Relaxed structures from a DFT study of gaseous TaMe2; name: dimethyltantalum

They can include metastable forms and fragments. An ion may have rearranged or come apart. Learned potentials proposed many of the starting structures.

The neutral form of TaMe2 (2 C, 6 H and 1 Ta atoms, doublet), relaxed in ωB97X-D3(BJ):
9
pbc="F F F"
Ta 0.639 -0.481 -0.043
C 0.26 0.602 -1.804
H -0.561 1.309 -1.92
H 0.167 -0.189 -2.574
H 1.217 1.129 -1.988
C -0.351 -0.535 1.81
H -0.567 -1.612 1.95
H 0.445 -0.262 2.531
H -1.249 0.039 2.039

The cation of TaMe2 (2 C, 6 H and 1 Ta atoms, charge +1, triplet), relaxed in ωB97X-D3(BJ):
9
pbc="F F F"
Ta -0.547 0.578 0.82
C -1.191 -1.24 0.072
H -2.21 -1.103 -0.325
H -1.236 -1.956 0.909
H -0.557 -1.656 -0.716
C 1.196 1.234 -0.08
H 0.993 2.213 -0.543
H 1.595 0.558 -0.843
H 1.955 1.371 0.707

The anion of TaMe2 (2 C, 6 H and 1 Ta atoms, charge -1, triplet), relaxed in ωB97X-D3(BJ):
9
pbc="F F F"
Ta 0.394 0.498 0.062
C 1.451 -1.091 -1
H 1.098 -2.126 -1.018
H 2.485 -1.068 -0.607
H 1.49 -0.711 -2.04
C -1.516 1.01 0.99
H -1.692 2.071 0.728
H -1.277 0.977 2.071
H -2.433 0.441 0.815
